Relaxed structures: amorphous Si24Te45S23Se8

A learned potential made each cell by melting and quenching, and DFT then relaxed it at 0 K.

A cell of the glass, with its volume free (23 S, 8 Se, 24 Si and 45 Te atoms), relaxed in r2SCAN+rVV10:
100
Lattice="14.7784 0 0 0 14.7784 0 0 0 14.7784" pbc="T T T"
S 9.646 12.324 0.095
Te 6.876 9.715 0.497
Si 14.017 5.384 1.226
Te 1.952 7.925 1.244
Te 4.677 13.29 1.243
Te 13.226 11.088 1.283
Te 13.211 0.793 1.449
S 0.723 3.858 1.471
Te 11.645 4.553 1.634
Si 0.567 14.243 1.66
Te 9.151 1.218 2.064
Te 5.498 3.528 2.284
Te 7.799 4.999 2.307
Te 4.222 6.554 2.341
S 2.08 0.718 2.57
Te 6.074 11.367 2.582
Te 6.553 0.821 2.739
Te 14.528 7.324 2.739
Te 10.47 7.557 2.926
Te 0.332 12.093 2.969
Te 9.603 10.126 3.858
Te 13.421 1.718 4.053
Si 1.15 1.675 4.244
Te 10.16 13.404 4.332
S 2.068 3.603 4.532
Te 6.404 8.576 4.885
Te 4.208 6.882 5.038
Te 7.962 5.009 5.203
Si 10.04 6.419 5.176
Te 3.276 11.645 5.213
S 11.902 5.324 5.372
Te 9.873 1.214 5.473
Te 13.122 9.188 5.718
Si 10.661 9.537 6.077
Se 1.75 0.693 6.236
Si 2.812 2.704 6.326
Te 5.337 2.657 6.432
Te 5.658 10.763 6.365
Se 0.611 6.442 6.665
Si 10.851 12.863 6.721
Te 13.347 13.107 6.656
S 9.683 7.791 6.795
Te 5.726 14.761 6.757
Te 1.649 10.813 7.237
Si 11.928 4.914 7.463
S 10.143 11.006 7.551
Si 13.792 7.729 7.677
S 9.947 4.213 7.802
Te 13.611 3.097 7.867
Te 9.857 0.051 7.983
S 2.547 3.832 8.103
Si 0.657 4.794 8.259
S 12.314 6.605 8.711
Te 3.485 7.565 8.669
Se 6.955 8.387 8.992
Te 7.286 12.463 9.049
Si 13.822 13.122 9.125
Si 5.975 14.589 9.244
Te 1.52 12.727 9.25
Se 14.632 8.992 9.385
S 7.148 4.677 9.547
Si 9.257 4.6 9.805
S 13.293 0.129 10.226
Si 1.483 7.534 10.216
S 7.012 1.374 10.305
S 0.653 5.521 10.272
Si 5.065 8.517 10.345
S 12.613 11.757 10.277
Si 7.445 6.629 10.383
S 4.222 14.579 10.473
S 9.576 6.521 10.669
S 4.136 3.386 10.902
S 4.64 10.513 11.04
Te 10.237 2.704 11.129
Si 6.596 11.365 11.187
Si 5.134 1.55 11.313
Si 12.103 13.53 11.337
S 9.967 13.688 11.415
Te 8.588 9.966 11.834
Te 5.79 6.998 12.223
Se 2.105 8.225 12.194
Te 12.221 4.247 12.283
Te 12.674 8.974 12.558
Si 3.416 3.144 12.877
Se 6.607 12.924 12.873
S 1.335 2.58 12.968
S 12.474 13.712 13.433
Si 10.324 13.877 13.523
Se 4.949 1.589 13.589
Se 14.459 5.894 13.791
Si 8.034 11.4 13.82
Te 8.354 4.829 13.988
S 3.274 4.942 14.002
Te 9.318 1.375 14.08
Si 10.773 5.341 14.102
Te 0.11 9.803 14.116
Te 1.406 13.886 14.058
Si 1.259 4.283 14.243
Te 10.76 7.919 14.161
Te 2.889 11.65 14.489

A cell of the glass, with its volume free (23 S, 8 Se, 24 Si and 45 Te atoms), relaxed in r2SCAN+rVV10:
100
Lattice="14.7903 0 0 0 14.7903 0 0 0 14.7903" pbc="T T T"
S 11.019 8.273 0.219
Te 10.08 1.48 0.386
Si 7.831 4.741 0.426
S 8.027 6.869 0.485
S 3.75 9.624 0.481
Si 0.104 5.277 0.62
Si 2.977 14.771 0.618
Si 7.996 11.764 0.694
Te 10.27 4.204 0.78
Se 0.967 11.658 0.758
Se 2.333 5.208 1.093
Si 12.979 8.294 1.111
Si 5.705 9.926 1.294
S 10.054 11.671 1.313
Si 10.64 9.662 1.797
Te 6.238 3.733 2.116
Te 13.635 6.314 2.541
Si 7.559 7.349 2.505
S 5.586 8.166 2.495
S 12.653 9.9 2.49
Te 6.328 11.993 2.575
Te 8.844 0.673 2.692
Te 13.107 0.911 2.807
Se 2.969 14.257 2.883
S 1.277 2.781 3.31
Te 9.276 8.733 3.697
Te 7.324 5.396 4.076
Te 14.564 12.484 4.08
Si 2.601 1.334 4.184
Te 10.938 3.787 4.447
Te 11.104 0.359 4.615
Si 14.51 2.02 4.6
Te 4.649 2.498 5.04
S 0.784 8.913 5.362
Te 6.025 0.107 5.538
Te 12.099 12.587 5.467
Te 2.562 5.667 5.698
Si 0.886 11.024 5.78
S 5.13 8.43 5.869
Te 3.27 11.832 5.942
Te 13.295 3.726 5.997
Te 1.126 0.564 6.14
Te 7.389 11.648 6.107
Te 8.997 3.484 6.405
Se 12.116 8.579 6.453
Si 14.271 9.033 7.03
Si 4.073 7.056 7.132
Si 4.326 9.9 7.205
Te 9.382 13.127 7.408
S 14.636 11.028 7.66
S 8.51 7.585 7.907
Te 1.376 4.648 8.007
Te 5.484 5.291 8.247
Te 10.257 1.806 8.256
S 11.557 5.513 8.265
Te 6.251 14.785 8.297
Si 12.398 7.46 8.428
Te 2.642 2.232 8.476
Te 6.262 10.837 8.533
Se 3.073 8.573 8.569
S 14.484 7.698 8.706
Te 10.294 10.918 8.839
Si 9.949 6.61 9.14
Te 7.658 2.126 9.315
Te 3.281 13.861 9.327
Si 7.221 6.714 9.406
Te 0.559 13.826 9.882
S 11.196 8.116 10.078
S 8.707 5.412 10.334
Te 4.372 2.927 10.68
Te 13.183 1.244 10.777
Si 9.652 12 11.041
Te 0.129 3.451 11.056
Te 6.539 8.264 11.246
S 10.962 13.693 11.302
Te 7.241 12.61 11.49
Se 13.597 10.941 11.554
Te 4.041 0.354 11.702
Si 0.614 12.305 11.887
Te 1.734 6.445 12.02
Te 2.596 10.761 11.978
Te 11.192 2.791 12.13
Si 12.001 12.242 12.501
Te 5.316 6.079 12.665
S 10.415 10.805 12.654
Si 13.222 4.077 12.834
S 12.74 6.157 12.778
Se 7.113 4.24 13.1
Te 2.917 4.106 13.606
Si 14.633 6.738 13.626
Te 7.898 13.773 13.906
Si 0.22 13.213 14.053
S 14.476 8.712 14.424
Si 2.902 11.377 14.405
Se 12.74 13.365 14.363
S 1.043 0.358 14.519
S 4.092 13.149 14.511
S 7.25 9.968 14.581
Te 4.548 1.807 14.711
S 13.96 3.44 14.774

A cell of the glass, with its volume free (23 S, 8 Se, 24 Si and 45 Te atoms), relaxed in r2SCAN+rVV10:
100
Lattice="14.8596 0 0 0 14.8596 0 0 0 14.8596" pbc="T T T"
Si 1.966 1.006 0.184
Te 11.768 8.489 0.188
Te 12.243 2.079 0.305
Te 5.547 3.946 0.256
Si 14.218 8.929 0.562
Te 3.852 14.334 0.838
S 8.415 1.6 1.002
Te 0.546 4.486 1.467
Se 7.076 5.552 1.518
Te 12.875 11.842 1.828
Si 10.366 1.616 1.901
Te 7.768 9.196 1.882
Te 3.968 11.084 2.01
Te 3.918 8.353 2.152
Te 1 1.875 2.349
S 0.168 8.782 2.561
Te 9.265 11.302 2.719
Te 1.068 13.003 2.76
S 10.622 14.627 2.966
Si 13.776 10.228 3.517
S 10.614 2.953 3.567
Si 6.272 5.175 3.64
Te 3.75 5.334 3.602
Te 3.285 14.486 3.7
Te 7.474 12.991 3.987
S 6.831 3.138 4.051
Te 12.17 6.509 4.076
Si 11.069 1.108 4.561
Se 7.324 6.837 4.841
Te 3.608 8.274 4.918
Te 12.155 9.043 5.071
Te 3.777 11.085 5.139
Te 0.276 11.723 5.105
Te 13.448 0.681 5.229
Te 14.434 5.453 5.204
Te 2.839 3.134 5.274
Te 6.503 11.395 5.986
S 9.741 0.964 6.245
Si 6.523 2.94 6.157
Te 11.396 12.428 6.226
Te 2.139 0.362 6.648
Te 6.327 0.477 6.583
S 11.609 3.466 6.902
Si 4.552 3.821 7.004
Si 6.873 6.191 7.011
Si 13.277 4.712 7.323
Te 9.546 10.576 7.253
Si 13.01 1.94 7.396
Te 8.36 4.201 7.406
S 4.775 5.901 7.382
Te 1.037 9.086 7.53
Si 10.631 14.386 7.584
Si 4.228 0.746 7.965
S 14.565 3.193 8.185
Te 5.12 9.271 8.174
Te 1.372 6.52 8.308
S 12.493 6.404 8.365
Te 7.537 8.001 8.64
Se 12.281 0.414 8.91
Te 13.737 10.238 8.867
Se 4.155 2.792 9
S 9.086 13.952 8.991
S 1.907 12.252 9.175
Si 9.256 11.862 9.427
S 4.685 14.176 9.506
Te 7.888 2.631 10.217
Si 2.761 13.83 10.32
Si 12.087 5.788 10.405
S 7.384 11.437 10.362
Si 0.389 11.46 10.516
S 1.483 0.689 10.553
Te 3.672 9.202 10.564
Te 2.892 6.626 10.712
Se 9.84 6.159 10.821
Te 12.165 3.378 11.087
Te 10.822 11.113 11.265
Si 9.712 3.945 11.441
S 13.432 7.155 11.394
S 14.151 13.066 11.461
Se 1.071 10.001 12.111
Si 8.47 10.883 12.137
Si 0.939 14.257 12.179
Te 7.14 0.832 12.34
S 2.813 13.24 12.378
S 0.37 4.447 12.591
S 7.859 8.96 12.827
Si 13.986 6.128 13.183
Te 10.992 0.5 13.28
S 9.142 3.914 13.5
Si 8.9 1.811 13.771
S 2.883 2.474 13.791
S 0.239 0.172 14.027
Te 3.849 5.86 13.981
Se 7.992 12.141 13.978
Si 1.836 4.312 14.166
Te 4.546 10.144 14.195
Se 0.674 7.379 14.341
Te 14.654 11.134 14.318
Si 7.052 10.102 14.484
Te 12.006 5.749 14.707

A cell of the glass, with its volume free (23 S, 8 Se, 24 Si and 45 Te atoms), relaxed in r2SCAN+rVV10:
100
Lattice="14.9471 0 0 0 14.9471 0 0 0 14.9471" pbc="T T T"
Te 2.377 9.506 0.034
Te 13.374 7.188 0.128
S 6.07 8.408 0.151
S 5.472 11.76 0.686
S 14.843 3.622 0.827
Te 9.35 6.889 1
Se 3.581 3.384 1.319
Te 7.586 2.475 1.757
Si 14.093 5.43 1.758
Si 13.52 11.835 1.838
Te 2.093 14.724 1.928
Te 2.368 11.944 1.997
S 13.773 13.992 1.976
Te 11.206 10.996 2.504
Te 4.828 14.801 2.463
Se 10.755 0.425 2.644
Si 5.167 2.313 2.584
S 4.938 6.168 2.929
Te 0.985 6.757 2.901
Te 11.47 7.411 3.373
Te 0.244 10.701 3.357
Te 12.34 4.79 3.465
Si 12.665 14.636 3.692
Te 8.743 3.543 3.984
S 5.722 12.064 4.324
S 3.685 9.121 4.36
Si 9.701 1.251 4.494
Te 1.597 4.506 4.504
Si 4.104 4.91 4.477
S 4.959 2.94 4.622
Si 5.079 7.517 4.571
S 8.098 14.741 4.624
Te 13.654 1.735 4.757
S 6.817 8.703 5.015
Te 13.743 8.097 5.052
Si 5.304 10.196 5.242
Te 12.311 12.745 5.354
S 2.677 13.362 5.545
S 4.709 6.136 6.146
Si 4.686 12.746 6.073
Te 11.31 1.571 6.459
Te 1.682 1.906 6.748
Si 7.618 14.489 6.672
Te 10.119 7.838 6.781
Te 7.483 3.889 6.995
Te 1.039 10.133 7.025
S 5.497 14.497 6.994
Si 1.37 12.615 7.076
S 8.685 12.675 7.146
Te 12.358 9.371 7.205
S 4.852 10.934 7.204
Te 14.038 13.691 7.307
Te 11.082 5.165 7.368
S 1.416 6.91 7.994
Te 8.499 1.496 8.071
Te 3.636 3.419 8.13
Te 14.693 3.491 8.086
Si 1.724 4.914 8.759
Te 12.867 6.166 9.26
Te 8.851 8.385 9.313
Si 8.592 12.439 9.263
Te 8.07 5.058 9.419
Te 2.264 13.022 9.415
Si 1.438 10.635 9.484
S 6.576 12.368 9.962
Si 1.582 7.457 10.059
Te 10.14 10.678 10.114
Te 5.463 5.15 10.402
Se 3.009 9.209 10.354
Se 9.359 14.299 10.398
S 5.897 0.71 10.807
S 2.097 5.532 10.811
Te 14.22 10.632 10.759
Te 10.815 2.79 10.865
Te 13.011 1.162 11.059
Si 7.213 14.015 11.162
Si 12.039 4.97 11.391
Te 5.937 7.648 11.468
Te 14.513 7.985 11.522
Se 14.053 4.501 12.381
S 10.786 6.385 12.427
Te 3.095 2.594 12.531
S 5.163 10.764 12.566
Si 4.827 0.799 12.669
S 3.898 13.898 13.204
Se 7.549 13.511 13.361
Te 11.562 12.327 13.645
Si 5.511 12.561 13.659
Te 13.357 0.808 13.768
Si 5.197 6.925 13.799
S 6.123 1.64 14.138
Si 13.382 3.298 14.229
Se 6.325 4.982 14.187
Te 2.742 6.748 14.152
Si 4.772 3.306 14.302
Te 14.096 11.494 14.361
Si 11.172 6.018 14.538
Si 4.809 10.023 14.554
Se 11.236 3.736 14.834
Te 10.367 10.153 14.909

A cell of the glass, with its volume free (23 S, 8 Se, 24 Si and 45 Te atoms), relaxed in r2SCAN+rVV10:
100
Lattice="14.9377 0 0 0 14.9377 0 0 0 14.9377" pbc="T T T"
Te 0.19 8.095 0.075
Te 11.308 1.27 0.172
Te 12.961 5.664 0.237
Te 13.925 1.204 0.841
S 3.725 0.046 1.018
S 3.582 11.497 0.987
Te 7.589 1.455 1.085
Si 4.868 13.177 1.143
Si 5.059 1.739 1.155
Si 4.027 4.429 1.287
Se 5.311 6.325 1.281
Si 7.62 13.881 1.31
Te 9.979 13.023 1.417
S 1.973 4.955 1.545
Te 9.307 5.467 1.657
Se 11.024 9.334 1.991
Si 0.269 8.547 2.567
S 14.348 10.466 2.921
Si 9.703 10.98 2.936
Se 4.613 3.061 3.002
S 2.326 8.468 3.02
Te 7.383 9.953 3.063
Te 6.209 13.142 3.292
S 13.712 7.33 3.5
Te 11.043 4.66 3.613
Si 12.709 9.23 3.571
Te 8.639 7.539 3.901
Te 14.163 13.766 3.912
Te 10.16 0.662 4.096
Te 12.91 1.26 4.073
Te 1.586 1.479 4.85
Te 10.692 11.945 5.032
Te 6.265 6.655 5.058
Si 2.504 8.608 5.167
Te 9.569 3.058 5.318
Te 4.265 10.372 5.561
Te 11.749 9.513 5.837
Se 3.147 6.578 5.964
Si 0.414 14.51 6.04
S 0.683 8.888 6.233
S 1.683 12.769 6.404
Te 14.688 4.943 6.498
Si 5.846 8.671 6.571
Te 5.467 2.065 6.685
Te 2.09 3.391 6.792
Te 11.221 6.351 6.975
Si 1.147 6.952 7.119
Se 7.786 9.691 7.251
S 4.994 13.56 7.509
Te 13.742 14.933 7.855
Si 2.95 13.2 8.08
Te 6.796 3.952 8.203
Te 13.712 11.975 8.239
Te 9.048 0.345 8.309
Te 11.242 3.876 8.398
Si 4.72 0.494 8.525
S 5.093 8.055 8.481
Se 2.518 0.231 9.14
Te 11.337 7.997 9.177
Si 7 8.721 9.168
Te 13.84 9.134 9.442
Se 2.97 11.314 9.405
Si 7.515 1.938 9.512
Te 3.401 5.226 9.53
S 8.203 7.006 9.642
Te 1.298 7.207 9.626
Te 11.338 12.142 9.605
Te 14.702 2.764 9.818
S 5.768 0.947 10.318
Te 12.681 4.576 10.598
Si 9.748 0.62 10.725
S 6.892 10.168 10.729
S 11.848 0.712 11.134
S 8.703 2.423 11.24
Te 2.065 3.441 11.158
S 0.21 12.748 11.218
Si 2.196 12.007 11.412
Si 11.553 13.58 11.672
Si 8.113 6.943 11.788
Te 9.079 13.579 12.148
Te 10.972 9.36 12.37
Si 7.261 9.007 12.498
Te 6.619 5.137 12.663
Se 2.269 10.133 12.718
S 3.301 13.324 12.728
Te 10.397 6.679 12.787
Te 0.08 0.975 13.22
Te 14.864 4.716 13.209
S 3.158 6.256 13.242
Si 14.65 13.455 13.181
S 12.573 12.914 13.428
S 5.518 8.793 13.739
Si 5.136 6.708 13.982
Te 8.893 10.197 13.979
Si 2.471 11.922 14.127
Te 10.803 3.924 14.47
S 4.37 3.099 14.574
Si 1.565 5.981 14.65
S 6.447 13.042 14.652
S 0.577 12.505 14.911

A cell of the glass, with its volume free (23 S, 8 Se, 24 Si and 45 Te atoms), relaxed in r2SCAN+rVV10:
100
Lattice="14.8048 0 0 0 14.8048 0 0 0 14.8048" pbc="T T T"
Se 8 8.303 0.001
S 13.984 12.384 0.256
Te 10.652 5.615 0.555
Te 2.992 12.413 0.685
S 7.076 0.088 0.753
Si 6.855 12.793 0.756
Te 5.241 6.111 1.226
Te 0.971 9.201 1.213
Si 12.736 13.887 1.155
Te 14.475 3.35 1.559
Te 0.094 6.506 1.714
Te 12.223 9.645 1.979
Te 10.474 13.502 2.18
Te 2.96 1.017 2.54
Te 8.48 5.909 2.467
Si 4.328 12.096 2.827
S 6.505 12.176 2.754
Te 11.225 2.757 2.926
S 13.717 14.684 2.891
Te 9.739 10.064 3.105
Te 5.378 2.251 3.164
Te 4.542 4.801 3.527
Si 1.951 9.478 3.499
Si 11.743 0.382 3.58
Te 12.832 6.76 3.61
Se 4.191 9.941 3.554
Te 0.819 3.084 4.154
Te 9.475 7.663 4.377
S 0.735 10.992 4.422
Te 3.392 13.829 4.447
Te 8.971 2.999 4.612
Te 1.991 7.263 4.702
Te 13.831 4.874 5.399
S 8.076 14.339 5.664
Se 11.665 0.186 5.83
S 11.871 10.554 6.045
Si 9.544 1.017 6.156
Te 6.46 6.52 6.231
Si 1.404 10.792 6.455
Te 8.144 10.65 6.64
Si 1.324 8.498 6.771
Se 2.546 2.458 6.946
Te 6.536 3.773 6.893
Te 3.671 11.623 7.131
Te 10.759 4.916 7.335
S 14.092 8.034 7.271
Si 8.213 13.063 7.411
S 13.795 2.345 7.644
Si 13.211 9.965 7.611
Si 10.446 11.001 7.594
Te 4.75 0.751 7.897
Se 14.706 11.655 7.922
S 2.724 7.828 8.247
Si 8.71 3.71 8.258
S 10.17 13.01 8.319
Se 9.342 1.499 8.4
Si 0.969 1.986 8.423
Si 6.618 7.308 8.595
Si 3.727 9.659 8.762
S 8.67 7.765 9.074
Te 6.469 13.542 9.136
S 1.024 14.722 9.118
S 5.757 9.203 9.184
Te 11.609 9.813 9.512
Si 13.558 2.966 9.667
Te 11.985 4.919 9.953
S 0.813 3.264 10.168
Te 4.076 4.586 10.216
Si 6.366 5.64 10.208
Se 8.175 4.224 10.429
Te 4.855 1.98 10.504
Te 0.5 7.207 10.631
S 12.872 1.296 10.829
Te 2.697 10.753 10.761
Si 14.62 0.045 10.873
Si 8.362 7.967 11.18
Se 8.424 10.238 11.518
S 13.648 13.017 11.529
Te 8.521 0.539 11.927
S 6.595 6.97 11.902
S 10.121 7.079 11.992
Te 2.655 8.305 11.992
S 5.186 13.768 12.635
Te 1.394 0.196 12.879
Te 12.777 4.593 13.111
Te 14.465 6.732 13.257
Si 6.564 0.4 13.502
Si 14.076 13.818 13.467
Si 7.612 10.223 13.629
S 5.46 10.253 13.607
Te 5.436 2.653 13.682
Te 9.78 2.104 13.828
Si 10.08 7.726 14.028
Te 11.728 9.623 14.066
Si 5.105 12.28 14.181
S 12.632 0.391 14.273
Te 7.846 4.071 14.256
S 8.528 11.923 14.549
Te 1.925 3.298 14.738
Te 2.705 5.946 14.672
